Relaxed structures from a DFT study of these cases:
- an O vacancy with 2 Al in place of 2 Hf beside it near the interface of amorphous HfO2 on amorphous In2O3
- an O vacancy near the interface of amorphous HfO2 on amorphous In2O3

They can include metastable forms and reference structures, such as a clean host or a free molecule. Learned potentials proposed many of the starting structures, and made any amorphous part.

A periodic cell (Hf40In52O157, charge +1, net moment 1 μB), relaxed in r2SCAN:
249
Lattice="11 0 0 0 11 0 0 0 26.2338" pbc="T T T"
O 10.881 9.478 0.005
Hf 7.713 8.126 0.224
Hf 5.535 5.509 0.326
O 9.521 7.143 0.271
O 5.832 9.464 0.251
O 10.979 4.557 0.403
O 3.845 6.473 0.521
In 9.829 0.219 0.64
O 1.058 0.828 0.555
O 7.731 0.847 0.737
In 1.771 5.698 0.66
O 2.712 3.679 0.983
O 2.788 9.692 1.105
In 5.726 0.344 1.388
In 0.757 2.892 1.396
In 4.302 8.302 1.434
O 3.78 1.278 1.588
O 6.462 7.189 1.629
O 8.66 9.328 1.672
O 9.896 1.976 1.886
In 10.715 8.338 1.915
In 7.929 2.878 2.042
O 5.559 4.622 2.095
O 1.518 7.295 2.105
In 2.122 0.156 2.453
O 6.101 2.026 2.625
In 4.185 3.074 2.696
O 1.02 4.788 2.873
O 8.254 4.755 2.977
O 0.188 10.204 3.064
O 5.616 10.172 3.22
O 1.368 1.966 3.275
In 7.48 9.194 3.345
In 6.496 5.938 3.447
O 4.247 7.51 3.408
In 10.144 5.34 3.604
In 2.354 6.46 3.813
O 10.04 7.463 3.754
In 10.28 1.435 3.914
O 8.242 2.023 4.092
O 3.497 4.515 4.173
O 7.165 7.575 4.493
O 2.669 10.567 4.497
In 6.334 0.962 4.567
O 4.348 2.001 4.645
In 1.572 3.615 4.649
O 10.431 3.433 4.742
In 4.225 9.054 4.863
O 7.891 10.454 4.936
In 0.782 9.597 5.038
O 2.232 8.061 5.303
O 6.414 5.004 5.408
In 8.297 3.58 5.535
O 1.277 5.593 5.566
O 10.704 0.477 5.692
O 9.226 5.489 5.663
In 8.957 7.52 5.655
In 4.791 3.716 5.817
In 3.195 0.874 6.132
O 6.685 2.383 6.231
O 5.086 10.682 6.164
O 1.827 2.56 6.429
O 10.358 8.901 6.473
O 4.613 7.906 6.645
In 8.983 10.556 6.667
In 10.762 4.951 7.007
In 2.625 6.738 7.007
In 6.02 6.332 7.144
O 4.177 5.193 7.241
O 7.575 7.888 7.183
O 9.634 3.115 7.422
In 0.326 1.594 7.528
O 4.203 2.333 7.468
O 1.876 10.896 7.605
In 5.996 1.365 7.889
In 5.718 9.325 7.878
O 1.565 5.028 8.139
O 7.398 10.76 8.084
O 10.075 6.468 8.293
O 10.116 0.115 8.396
In 2.966 3.615 8.543
O 7.282 5.142 8.595
O 1.692 7.705 8.586
In 0.373 9.286 8.572
O 4.705 10.945 9.02
In 8.264 7.171 9.084
O 5.945 7.639 9.114
In 8.698 3.5 9.339
O 1.503 2.168 9.361
In 2.66 0.346 9.597
O 6.627 2.375 9.617
In 0.689 6.079 9.707
O 9.562 8.862 9.687
O 10.443 4.376 9.992
In 8.624 10.81 9.992
O 4.041 4.178 10.193
In 6.033 4.479 10.178
O 1.339 9.993 10.441
O 9.331 1.814 10.633
In 5.581 0.809 10.875
O 6.678 10 10.864
In 0.355 2.889 11.085
O 7.92 7.309 11.185
In 5.676 8.003 11.166
O 3.6 1.116 11.343
O 7.829 4.267 11.307
O 3.569 7.434 11.254
O 1.668 4.729 11.546
O 0.461 7.156 11.454
O 5.729 5.896 11.736
In 9.689 8.28 11.801
In 1.996 8.611 11.849
In 3.65 5.421 11.954
O 9.043 10.301 12.054
In 8.281 2.59 12.426
O 6.726 1.197 12.52
In 7.663 5.871 12.741
O 0.968 1.607 12.752
O 10.234 3.687 12.879
In 3.052 2.237 13.024
In 0.226 5.521 12.95
O 4.445 3.715 13.131
O 5.828 8.669 13.198
In 7.196 10.254 13.208
In 10.493 0.011 13.328
O 0.202 9.063 13.29
O 9.498 6.802 13.407
O 3.117 9.087 13.548
O 9.271 1.577 14.02
O 7.203 3.497 14.181
O 1.597 3.971 14.246
O 3.964 6.108 14.172
O 3.658 1.033 14.606
Hf 0.132 2.686 14.6
O 6.699 6.03 14.583
Hf 4.52 8.114 14.71
O 8.721 9.31 14.66
Hf 5.401 4.326 14.808
O 0.77 6.452 14.768
In 2.244 10.459 14.801
Hf 10.419 8.045 15.107
O 6.892 0.364 15.159
O 0.514 0.589 15.155
Hf 2.437 5.536 15.519
Hf 7.938 2.204 15.606
O 9.681 3.655 15.643
O 1.177 8.874 15.707
O 6.167 8.444 15.854
O 3.589 3.876 15.951
O 3.837 9.776 16.091
Hf 4.921 0.633 16.202
O 5.898 2.615 16.266
O 9.198 6.538 16.258
O 3.343 7.215 16.348
Hf 7.122 6.841 16.45
Hf 8.067 10.075 16.477
O 9.15 0.827 16.593
O 0.897 2.513 16.636
O 5.69 5.357 16.724
O 10.016 9.328 16.871
Hf 9.38 4.756 17.265
Hf 0.101 0.814 17.387
O 1.817 5.147 17.428
Hf 2.247 8.561 17.352
O 8.051 3.23 17.469
O 6.24 10.716 17.49
O 3.66 1.179 17.64
Hf 2.601 3.167 17.662
O 7.813 8.362 17.783
O 1.503 10.446 17.916
Hf 6.254 3.976 18.002
O 0.651 7.499 18.14
O 7.647 5.61 18.25
O 4.423 3.427 18.59
O 10.617 4.488 18.775
Hf 9.879 8.622 18.788
O 8.48 10.372 18.807
O 10.115 1.556 19.046
O 1.555 1.744 18.997
Hf 6.557 9.641 19.115
O 3.142 8.936 19.215
Hf 1.102 5.817 19.348
Hf 2.924 0.143 19.383
O 5.798 7.797 19.366
O 2.199 4.035 19.649
O 9.099 7.15 19.895
O 4.943 10.667 19.917
O 6.16 4.434 20.099
Hf 0.259 2.927 20.16
Hf 7.161 6.375 20.215
O 10.494 9.856 20.251
Hf 8.957 0.572 20.418
O 7.218 1.757 20.591
Hf 4.148 3.594 20.567
Hf 4.021 7.646 20.55
O 0.57 7.37 20.68
O 3.673 1.656 20.803
O 7.192 10.197 21.044
O 0.272 4.883 21.18
O 1.932 10.717 21.204
O 9.603 2.46 21.338
O 8.442 5.103 21.288
O 5.468 6.623 21.499
Hf 5.652 0.71 21.553
Hf 0.847 9.071 21.734
Hf 7.468 3.45 21.828
O 3.247 4.733 21.949
Hf 9.906 6.499 21.856
O 1.124 2.453 21.974
O 7.801 7.56 21.974
O 2.815 8.015 22.064
O 5.402 2.793 22.163
O 9.332 0.093 22.366
O 10.019 8.492 22.638
O 4.26 10.88 22.729
Hf 2.497 1.034 22.819
Hf 8.053 9.528 22.88
Hf 1.341 4.422 23.022
O 6.468 4.757 23.176
O 0.645 6.414 23.223
Hf 10.239 1.749 23.292
Hf 6.519 6.77 23.396
O 6.79 0.283 23.492
O 8.228 2.741 23.509
Hf 4.455 4.386 23.628
O 6.167 8.8 23.631
O 0.828 0.563 23.806
O 3.008 2.808 23.789
O 1.166 8.996 23.827
O 9.191 6.253 23.89
O 10.777 3.624 23.993
O 4.597 6.415 24.004
Hf 2.635 7.277 24.055
O 2.531 5.198 24.482
Hf 5.04 10.272 24.545
Hf 10.476 7.846 24.7
O 8.58 8.981 24.794
O 3.151 0.425 24.859
O 3.526 8.899 24.923
O 9.372 1.079 25.013
Hf 7.446 1.746 25.109
In 9.405 4.716 25.316
O 6.909 6.525 25.427
O 4.993 3.874 25.516
O 5.497 1.112 25.567
O 1.269 7.316 25.62
Hf 1.784 10.093 25.555
In 3.555 2.237 25.874
O 7.864 3.55 26.17

A periodic cell (Hf40In52O157, charge +2), relaxed in r2SCAN:
249
Lattice="11 0 0 0 11 0 0 0 26.2338" pbc="T T T"
Hf 7.586 8.167 0.009
O 0.064 9.586 0.098
O 1.557 1.053 0.232
O 9.505 7.157 0.175
Hf 5.455 5.486 0.258
O 5.829 9.515 0.283
In 9.546 0.023 0.453
O 3.784 6.485 0.542
O 10.89 4.588 0.556
O 7.606 0.884 0.68
In 1.73 5.726 0.828
O 2.69 3.726 0.968
O 2.91 9.821 1.052
In 0.754 2.817 1.239
In 5.677 0.375 1.414
In 4.279 8.294 1.461
O 8.634 9.31 1.544
O 3.824 1.344 1.642
O 6.443 7.302 1.578
O 9.961 1.749 1.707
In 10.739 8.419 1.938
In 8.007 2.814 2.013
O 5.529 4.676 2.052
O 1.579 7.46 2.147
In 2.215 0.181 2.478
O 6.141 2.073 2.635
In 4.21 3.128 2.697
O 8.26 4.717 2.937
O 1.105 4.96 2.911
O 0.265 10.255 3.096
O 1.381 2.005 3.162
In 7.459 9.126 3.239
O 5.625 10.175 3.215
In 6.518 5.931 3.388
O 4.259 7.521 3.435
In 10.147 5.353 3.52
O 9.957 7.472 3.662
In 10.347 1.355 3.8
In 2.365 6.525 3.867
O 8.328 1.958 4.014
O 3.521 4.521 4.191
In 6.388 0.942 4.529
O 7.143 7.558 4.464
O 2.73 10.587 4.492
O 4.394 1.997 4.634
O 10.454 3.417 4.572
In 1.579 3.64 4.613
In 4.279 9.062 4.884
O 7.929 10.382 4.859
In 0.853 9.659 5.103
O 6.463 4.983 5.369
O 2.266 8.1 5.36
In 8.377 3.558 5.451
O 9.293 5.492 5.612
O 1.327 5.603 5.611
In 8.954 7.527 5.601
O 10.721 0.505 5.665
In 4.831 3.718 5.792
In 3.249 0.898 6.122
O 6.78 2.347 6.177
O 5.139 10.684 6.163
O 1.853 2.568 6.39
O 10.368 8.896 6.443
In 8.999 10.562 6.608
O 4.65 7.896 6.656
In 10.795 5.002 7.019
In 2.671 6.741 7.046
In 6.066 6.313 7.099
O 4.225 5.186 7.248
O 7.601 7.861 7.164
O 4.256 2.345 7.447
O 9.692 3.14 7.374
In 0.351 1.596 7.496
O 1.898 10.888 7.549
In 6.044 1.35 7.831
In 5.755 9.308 7.881
O 7.433 10.74 8.063
O 1.603 5.037 8.174
O 10.103 6.494 8.318
O 10.139 0.101 8.36
In 2.999 3.607 8.525
O 7.308 5.136 8.583
O 1.714 7.713 8.614
In 0.35 9.252 8.56
O 4.727 10.943 8.98
In 8.268 7.164 9.089
O 5.982 7.628 9.124
O 1.532 2.152 9.342
In 8.716 3.493 9.297
In 2.668 0.31 9.549
O 6.664 2.369 9.567
In 0.707 6.077 9.734
O 9.558 8.856 9.701
O 10.452 4.368 9.974
In 8.648 10.806 9.963
O 4.061 4.123 10.21
In 6.047 4.481 10.156
O 1.331 9.992 10.434
O 9.354 1.804 10.616
In 5.605 0.807 10.81
O 6.68 9.989 10.866
In 0.37 2.892 11.066
O 7.913 7.291 11.205
In 5.684 7.979 11.173
O 3.618 1.031 11.314
O 7.84 4.27 11.284
O 3.573 7.414 11.26
O 0.456 7.162 11.478
O 1.658 4.725 11.564
O 5.722 5.864 11.755
In 9.673 8.271 11.819
In 2.002 8.605 11.833
In 3.643 5.397 11.945
O 9.03 10.298 12.045
In 8.28 2.592 12.392
O 6.703 1.224 12.486
O 0.982 1.63 12.752
In 7.656 5.844 12.763
O 10.227 3.674 12.883
In 3.086 2.146 12.966
In 0.212 5.516 12.971
O 4.363 3.703 13.171
O 5.8 8.669 13.209
In 7.161 10.267 13.164
In 10.497 0.055 13.251
O 0.191 9.095 13.321
O 9.489 6.793 13.427
O 3.09 9.054 13.568
O 9.233 1.581 14.005
O 7.166 3.55 14.153
O 3.952 6.103 14.207
O 1.501 4.03 14.331
O 3.607 1.007 14.616
Hf 0.098 2.691 14.623
O 6.669 6.062 14.605
O 0.775 6.535 14.742
Hf 4.507 8.101 14.716
O 8.684 9.281 14.658
Hf 5.345 4.357 14.812
In 2.202 10.431 14.8
O 6.826 0.365 15.12
O 0.461 0.576 15.125
Hf 10.425 8.078 15.106
Hf 2.381 5.566 15.542
Hf 7.857 2.229 15.562
O 9.644 3.642 15.668
O 1.166 8.9 15.784
O 6.139 8.471 15.882
O 3.541 3.904 16.008
O 3.802 9.77 16.127
Hf 4.88 0.633 16.204
O 5.83 2.63 16.23
O 9.172 6.549 16.288
O 3.313 7.208 16.41
Hf 8.017 10.072 16.417
Hf 7.09 6.855 16.462
O 9.04 0.853 16.558
O 0.86 2.398 16.732
O 5.633 5.377 16.733
O 10.02 9.457 16.885
Hf 10.944 0.658 17.287
Hf 9.307 4.759 17.267
O 1.644 5.114 17.384
Hf 2.29 8.602 17.416
O 7.956 3.253 17.454
O 6.239 10.771 17.495
O 3.623 1.124 17.664
Hf 2.542 3.184 17.674
O 7.818 8.403 17.761
Hf 6.171 3.999 18.012
O 1.45 10.478 18.009
O 0.639 7.533 18.136
O 7.565 5.633 18.286
O 4.394 3.307 18.631
O 10.513 4.497 18.811
Hf 9.903 8.642 18.81
O 8.547 10.412 18.788
O 10.218 1.507 19.042
Hf 6.651 9.684 19.082
O 1.733 1.866 19.261
Hf 0.976 5.813 19.316
Hf 2.899 0.16 19.391
O 3.061 8.899 19.354
O 5.811 7.912 19.46
O 2.233 4.23 19.628
O 9.009 7.213 19.895
O 4.929 10.509 19.97
O 6.036 4.479 20.148
Hf 0.226 2.951 20.159
Hf 7.06 6.457 20.258
O 10.504 9.857 20.296
Hf 9.008 0.547 20.435
O 7.169 1.671 20.568
Hf 4.126 3.488 20.608
O 0.482 7.354 20.655
O 3.722 1.492 20.996
Hf 4.345 8.495 21.021
O 7.292 10.167 21.048
O 0.205 4.899 21.184
O 9.537 2.484 21.294
O 8.353 5.154 21.309
O 1.988 10.641 21.295
Hf 5.716 0.614 21.619
O 5.462 6.907 21.674
Hf 7.417 3.433 21.755
Hf 0.889 8.99 21.761
Hf 9.835 6.53 21.855
O 1.027 2.527 22.012
O 3.239 4.617 21.963
O 7.807 7.632 22.009
O 2.757 7.898 22.1
O 5.417 2.699 22.193
O 9.331 0.135 22.402
O 4.786 9.886 22.451
O 10.046 8.523 22.658
Hf 2.323 1.097 22.773
Hf 8.156 9.532 22.949
Hf 1.255 4.479 23.041
O 6.412 4.705 23.116
Hf 10.128 1.852 23.333
O 0.541 6.435 23.252
O 8.116 2.704 23.442
Hf 6.659 6.649 23.449
O 6.718 0.233 23.492
Hf 4.409 4.351 23.652
O 0.732 0.637 23.837
O 2.943 2.78 23.853
O 9.04 6.347 23.863
O 1.221 9.004 23.868
O 10.68 3.731 24.039
Hf 2.678 7.258 24.136
O 4.715 6.339 24.203
O 6.591 8.613 24.214
O 3.305 0.23 24.34
O 2.545 5.209 24.417
Hf 5.128 10.14 24.575
Hf 10.53 7.89 24.723
O 8.882 9.274 24.899
O 9.244 1.204 25.018
O 3.599 8.824 25.012
Hf 7.295 1.89 25.125
O 5.378 1.054 25.538
O 5.023 3.769 25.506
In 9.328 4.946 25.477
O 7.041 6.31 25.515
Hf 1.879 10.194 25.509
O 1.26 7.236 25.638
In 3.445 2.154 25.876
O 7.863 3.576 26.184

A periodic cell (Hf40In52O157, charge +2), relaxed in r2SCAN:
249
Lattice="11 0 0 0 11 0 0 0 26.2338" pbc="T T T"
O 10.842 9.503 0.005
O 9.506 7.156 0.235
Hf 7.703 8.16 0.226
O 5.815 9.473 0.261
O 0.036 4.574 0.37
Hf 5.661 5.45 0.366
In 1.844 5.711 0.519
O 3.952 6.414 0.498
In 9.81 0.268 0.638
O 1.037 0.811 0.586
O 7.701 0.923 0.748
O 2.727 3.694 0.983
O 2.809 9.66 1.141
In 5.711 0.339 1.424
In 0.764 2.933 1.447
In 4.328 8.252 1.425
O 3.761 1.276 1.606
O 6.529 7.153 1.624
O 8.656 9.361 1.658
O 9.893 2.007 1.909
In 10.727 8.315 1.909
O 1.528 7.224 2.041
In 7.915 2.892 2.097
O 5.6 4.579 2.138
In 2.121 0.146 2.484
O 6.097 2 2.668
In 4.19 3.054 2.726
O 1.003 4.728 2.904
O 8.265 4.767 2.992
O 0.215 10.152 3.062
O 5.628 10.138 3.228
O 1.359 1.945 3.301
O 4.28 7.454 3.389
In 7.51 9.189 3.352
In 6.497 5.936 3.48
In 10.152 5.321 3.636
O 10.044 7.449 3.743
In 2.361 6.41 3.769
In 10.275 1.436 3.943
O 8.243 2.026 4.119
O 3.502 4.492 4.181
O 7.168 7.58 4.505
O 2.686 10.536 4.508
In 6.34 0.933 4.599
O 4.345 1.974 4.666
In 1.586 3.583 4.681
O 10.44 3.414 4.813
In 4.243 9.013 4.846
O 7.929 10.452 4.93
In 0.799 9.557 5.038
O 2.253 8.015 5.256
O 6.421 4.98 5.423
In 8.292 3.565 5.579
O 1.28 5.574 5.554
O 10.726 0.444 5.695
O 9.22 5.477 5.671
In 8.965 7.506 5.656
In 4.805 3.68 5.835
In 3.216 0.828 6.152
O 5.109 10.644 6.153
O 6.688 2.36 6.255
O 1.849 2.521 6.456
O 10.381 8.865 6.478
O 4.623 7.875 6.633
In 9.008 10.524 6.675
In 10.771 4.902 6.98
In 2.634 6.699 6.977
O 4.18 5.16 7.241
In 6.02 6.304 7.153
O 7.588 7.861 7.188
O 9.649 3.075 7.448
In 0.345 1.545 7.54
O 4.225 2.285 7.479
O 1.896 10.841 7.618
In 6.02 1.333 7.918
In 5.741 9.3 7.861
O 1.567 4.968 8.117
O 7.421 10.73 8.07
O 10.084 6.401 8.293
O 10.142 0.069 8.411
In 2.964 3.558 8.527
O 7.302 5.101 8.581
O 1.71 7.651 8.57
In 0.408 9.249 8.579
O 4.732 10.905 9.028
In 8.283 7.12 9.072
O 5.949 7.607 9.097
O 1.528 2.098 9.372
In 8.74 3.471 9.354
In 2.694 0.278 9.614
O 6.663 2.327 9.645
In 0.703 6.026 9.677
O 9.581 8.824 9.685
In 8.639 10.771 10.004
O 10.47 4.333 10.06
O 4.082 4.101 10.155
In 6.07 4.425 10.163
O 1.381 9.914 10.462
O 9.363 1.755 10.639
O 6.733 10.012 10.833
In 5.607 0.79 10.911
In 0.391 2.789 11.088
In 5.748 7.982 11.133
O 7.931 7.243 11.173
O 7.86 4.228 11.303
O 3.638 7.394 11.338
O 3.619 1.03 11.376
O 0.479 7.094 11.434
O 1.704 4.645 11.506
O 5.744 5.842 11.72
In 9.702 8.231 11.762
In 3.673 5.309 11.887
In 2.031 8.54 11.887
O 9.056 10.238 12.123
In 8.337 2.558 12.417
O 6.75 1.208 12.573
O 0.977 1.51 12.774
In 0.207 5.422 12.835
In 7.633 5.803 12.772
O 10.263 3.595 12.879
In 3.058 2.139 13.069
O 4.518 3.558 13.102
O 5.941 8.697 13.142
O 0.228 8.973 13.283
In 7.246 10.298 13.292
O 9.479 6.754 13.374
In 10.533 10.938 13.38
O 3.176 8.923 13.64
O 9.281 1.536 14.047
O 3.934 5.884 14.049
O 7.285 3.689 14.173
O 1.638 3.84 14.205
O 6.481 6.245 14.524
Hf 4.696 7.791 14.492
O 3.705 0.881 14.608
O 0.757 6.354 14.635
Hf 0.155 2.604 14.65
Hf 5.367 4.301 14.773
O 8.83 9.309 14.864
In 2.28 10.305 14.851
Hf 10.399 7.873 15.013
O 6.947 0.385 15.238
O 0.569 0.486 15.194
Hf 2.403 5.47 15.426
Hf 7.953 2.298 15.582
O 9.743 3.699 15.635
O 1.068 8.764 15.783
O 3.599 3.854 15.924
O 5.936 8.428 15.919
O 3.318 7.204 16.098
O 5.913 2.637 16.226
O 9.121 6.561 16.159
Hf 4.89 0.603 16.253
Hf 7.073 6.945 16.496
O 3.623 9.881 16.474
O 9.207 1.04 16.635
O 0.936 2.437 16.633
Hf 8.207 10.259 16.597
O 5.714 5.379 16.678
Hf 9.398 4.819 17.24
O 10.172 9.825 17.224
O 1.771 5.162 17.321
Hf 2.288 8.444 17.292
O 8.058 3.31 17.438
Hf 0.11 0.71 17.472
Hf 2.582 3.225 17.631
O 6.215 10.774 17.577
O 3.669 1.289 17.674
O 7.907 8.49 17.693
Hf 6.265 4.042 17.98
O 0.407 7.426 17.982
O 7.658 5.672 18.253
O 1.577 10.216 18.269
O 4.423 3.546 18.553
O 10.633 4.558 18.742
Hf 10.023 8.696 18.927
O 8.375 10.474 18.916
O 1.55 1.799 19.014
O 10.133 1.618 19.065
O 2.86 7.25 19.094
O 5.865 7.686 19.136
Hf 6.552 9.579 19.075
Hf 1.177 5.977 19.267
Hf 2.9 0.309 19.37
O 2.222 4.116 19.596
O 4.45 9.877 19.78
O 8.934 7.359 19.939
Hf 0.25 3.058 20.128
O 6.141 4.477 20.122
Hf 7.121 6.423 20.231
Hf 8.945 0.687 20.417
O 10.456 10.053 20.358
Hf 4.176 3.627 20.53
O 0.397 7.601 20.527
Hf 4.109 7.966 20.468
O 7.187 1.834 20.647
O 3.957 1.619 20.651
O 0.303 5.034 21.124
O 6.915 10.228 21.065
O 8.483 5.173 21.246
O 1.947 10.826 21.203
O 9.607 2.576 21.351
O 5.42 6.843 21.429
Hf 5.706 0.824 21.758
Hf 7.468 3.561 21.83
Hf 9.88 6.609 21.822
Hf 0.825 9.204 21.754
O 1.219 2.581 21.896
O 3.257 4.76 21.913
O 2.752 8.152 21.933
O 7.768 7.61 22.048
O 5.388 2.879 22.251
O 9.173 0.212 22.389
O 9.982 8.601 22.645
O 4.208 10.959 22.751
Hf 2.416 1.1 22.866
Hf 8.012 9.58 22.879
Hf 1.329 4.508 22.95
O 6.428 4.915 23.074
O 0.708 6.572 23.091
Hf 10.143 1.858 23.316
Hf 6.389 6.901 23.396
O 6.724 0.428 23.531
O 8.16 2.862 23.545
Hf 4.428 4.442 23.608
O 6.115 8.932 23.626
O 0.719 0.671 23.743
O 3.006 2.853 23.808
O 1.158 9.119 23.815
O 10.762 3.725 23.93
O 9.307 6.315 23.886
O 4.489 6.506 23.874
Hf 2.582 7.364 23.938
O 2.483 5.271 24.455
Hf 4.966 10.325 24.587
Hf 10.457 7.933 24.677
O 8.537 9.049 24.784
O 3.06 0.454 24.887
O 3.507 8.929 24.911
O 9.308 1.216 25.051
Hf 7.378 1.885 25.173
In 9.426 4.821 25.357
O 6.872 6.594 25.375
O 5.038 3.896 25.469
O 5.447 1.146 25.614
O 1.277 7.407 25.57
Hf 1.779 10.066 25.646
In 3.544 2.268 25.886
O 7.808 3.701 26.22

A periodic cell (Hf40In52O157, charge +2), relaxed in r2SCAN:
249
Lattice="11 0 0 0 11 0 0 0 26.2338" pbc="T T T"
Hf 7.597 8.175 0.028
O 0.064 9.573 0.098
Hf 5.403 5.417 0.199
O 9.496 7.142 0.17
O 1.563 1.041 0.251
O 5.83 9.511 0.274
In 9.549 0.024 0.464
O 3.795 6.494 0.547
O 10.902 4.58 0.552
O 7.6 0.893 0.69
In 1.728 5.733 0.84
O 2.714 3.737 0.965
O 2.92 9.812 1.051
In 0.771 2.82 1.249
In 5.679 0.373 1.42
In 4.309 8.298 1.467
O 3.83 1.347 1.648
O 8.661 9.333 1.551
O 9.971 1.754 1.703
O 6.536 7.432 1.701
In 8.014 2.806 2.009
O 5.539 4.698 2.024
In 10.73 8.434 1.956
O 1.557 7.456 2.157
In 2.226 0.176 2.478
O 6.144 2.084 2.638
In 4.224 3.133 2.701
O 8.271 4.703 2.938
O 1.109 4.953 2.912
O 0.277 10.258 3.106
O 1.392 2.003 3.165
In 7.429 9.061 3.22
O 5.621 10.175 3.217
In 6.544 5.927 3.381
O 4.25 7.524 3.434
In 10.153 5.352 3.526
O 9.916 7.466 3.652
In 10.355 1.348 3.796
In 2.367 6.527 3.87
O 8.336 1.943 4.009
O 3.53 4.519 4.19
In 6.404 0.923 4.524
O 7.112 7.537 4.524
O 2.739 10.588 4.496
O 4.405 1.991 4.637
O 10.459 3.413 4.571
In 1.586 3.637 4.616
O 7.933 10.347 4.843
In 4.286 9.06 4.888
In 0.866 9.67 5.119
In 8.385 3.55 5.445
O 6.476 4.959 5.361
O 2.269 8.101 5.367
O 9.297 5.493 5.615
O 1.332 5.602 5.609
In 8.951 7.532 5.607
O 10.722 0.509 5.666
In 4.84 3.71 5.791
In 3.26 0.898 6.122
O 6.799 2.326 6.174
O 5.147 10.678 6.169
O 1.863 2.569 6.393
O 10.372 8.897 6.443
In 8.995 10.562 6.595
O 4.654 7.892 6.66
In 10.799 5.009 7.021
In 2.682 6.743 7.049
In 6.083 6.314 7.071
O 4.239 5.185 7.243
O 7.606 7.868 7.181
O 4.266 2.345 7.449
O 9.701 3.143 7.374
In 0.355 1.598 7.494
O 1.901 10.887 7.544
In 6.051 1.345 7.827
In 5.76 9.302 7.886
O 7.439 10.736 8.066
O 1.612 5.043 8.173
O 10.108 6.505 8.319
O 10.139 0.102 8.354
In 3.009 3.612 8.521
O 7.314 5.14 8.574
O 1.72 7.721 8.615
In 0.346 9.251 8.56
O 4.732 10.942 8.981
In 8.268 7.165 9.097
O 5.982 7.63 9.137
O 1.541 2.156 9.339
In 8.72 3.495 9.291
In 2.672 0.309 9.545
O 6.673 2.373 9.56
In 0.714 6.087 9.73
O 9.557 8.861 9.706
O 10.455 4.378 9.967
In 8.652 10.811 9.957
In 6.051 4.494 10.147
O 4.067 4.12 10.214
O 1.33 10 10.437
O 9.367 1.807 10.618
In 5.614 0.815 10.803
O 6.681 9.995 10.878
In 0.383 2.908 11.055
O 7.912 7.297 11.212
In 5.687 7.986 11.183
O 3.627 1.029 11.31
O 7.848 4.28 11.272
O 3.575 7.421 11.262
O 1.661 4.745 11.55
O 0.451 7.179 11.471
O 5.726 5.866 11.76
In 9.668 8.282 11.823
In 2.003 8.611 11.834
In 3.647 5.407 11.943
O 9.026 10.309 12.044
In 8.286 2.605 12.384
O 6.702 1.244 12.484
O 1.003 1.652 12.739
In 7.663 5.843 12.765
O 10.24 3.682 12.88
In 3.111 2.154 12.953
In 0.21 5.533 12.954
In 10.514 0.09 13.204
O 4.356 3.728 13.187
O 5.797 8.685 13.223
In 7.159 10.286 13.165
O 0.192 9.127 13.321
O 9.488 6.803 13.429
O 3.091 9.056 13.569
O 9.239 1.594 13.997
O 7.181 3.587 14.141
O 3.967 6.134 14.226
O 1.504 4.059 14.325
O 3.604 1.028 14.62
Hf 0.116 2.708 14.618
O 6.685 6.087 14.609
O 0.805 6.617 14.671
Hf 4.52 8.117 14.73
O 8.673 9.275 14.664
Hf 5.354 4.402 14.815
In 2.208 10.447 14.779
O 6.818 0.371 15.115
O 0.458 0.592 15.098
Hf 10.427 8.112 15.1
Hf 7.858 2.244 15.544
Hf 2.343 5.616 15.531
O 9.67 3.641 15.667
O 1.158 8.964 15.814
O 6.145 8.466 15.907
O 3.551 3.983 16.031
O 3.804 9.778 16.121
Hf 4.864 0.661 16.222
O 5.835 2.646 16.202
O 9.217 6.557 16.302
Hf 7.995 10.081 16.415
Hf 7.124 6.853 16.471
O 3.268 7.216 16.457
O 9.015 0.866 16.558
O 5.659 5.39 16.74
O 0.907 2.352 16.771
O 10.012 9.48 16.882
Hf 10.93 0.621 17.237
Hf 9.374 4.758 17.274
O 1.412 5.063 17.251
O 7.983 3.267 17.436
Hf 2.306 8.667 17.434
O 6.222 10.777 17.494
Hf 2.555 3.274 17.649
O 3.56 1.098 17.655
O 7.826 8.407 17.769
Hf 6.196 3.996 18.01
O 1.424 10.547 18.105
O 0.663 7.577 18.152
O 7.603 5.631 18.287
O 4.47 3.166 18.582
Hf 9.888 8.636 18.804
O 8.532 10.424 18.777
O 10.542 4.452 18.853
O 10.325 1.431 19.07
Hf 6.642 9.688 19.084
Hf 1.022 5.843 19.287
Hf 2.922 0.211 19.436
O 2.634 4.702 19.411
O 3.07 8.953 19.369
O 1.927 2.196 19.451
O 5.817 7.912 19.47
O 9.01 7.204 19.895
O 4.931 10.531 19.962
O 6.015 4.483 20.127
Hf 0.149 2.939 20.206
Hf 7.056 6.444 20.256
O 10.455 9.824 20.317
Hf 9.01 0.514 20.439
Hf 4.072 3.466 20.519
O 7.158 1.651 20.569
O 0.475 7.341 20.67
Hf 4.344 8.476 21.026
O 7.294 10.148 21.048
O 3.735 1.447 21.063
O 0.302 4.866 21.152
O 9.49 2.457 21.291
O 8.368 5.126 21.29
O 1.918 10.669 21.287
Hf 5.709 0.617 21.628
O 5.458 6.887 21.683
Hf 7.395 3.422 21.751
Hf 0.872 8.986 21.761
O 3.157 4.502 21.949
Hf 9.824 6.522 21.851
O 7.805 7.604 22.006
O 0.946 2.486 22.071
O 2.747 7.889 22.098
O 5.4 2.72 22.173
O 9.327 0.116 22.411
O 4.787 9.863 22.441
O 10.034 8.501 22.665
Hf 2.294 1.087 22.795
Hf 8.145 9.513 22.949
Hf 1.237 4.453 23.057
O 6.423 4.696 23.122
O 0.493 6.397 23.263
Hf 10.112 1.827 23.35
O 8.094 2.671 23.432
O 6.706 0.222 23.494
Hf 6.658 6.636 23.464
Hf 4.395 4.316 23.587
O 0.717 0.607 23.887
O 2.915 2.757 23.875
O 8.987 6.335 23.872
O 1.214 8.982 23.864
O 10.633 3.721 24.046
Hf 2.677 7.247 24.132
O 4.705 6.298 24.191
O 6.59 8.605 24.205
O 3.3 0.206 24.333
O 2.546 5.196 24.396
Hf 5.123 10.125 24.572
Hf 10.521 7.878 24.73
O 8.879 9.268 24.901
O 9.228 1.198 25.034
O 3.599 8.804 25.007
Hf 7.278 1.885 25.127
O 5.013 3.716 25.446
O 5.37 1.034 25.542
In 9.334 4.926 25.474
Hf 1.872 10.179 25.51
O 6.977 6.335 25.57
O 1.261 7.221 25.632
In 3.439 2.134 25.88
O 7.844 3.58 26.176
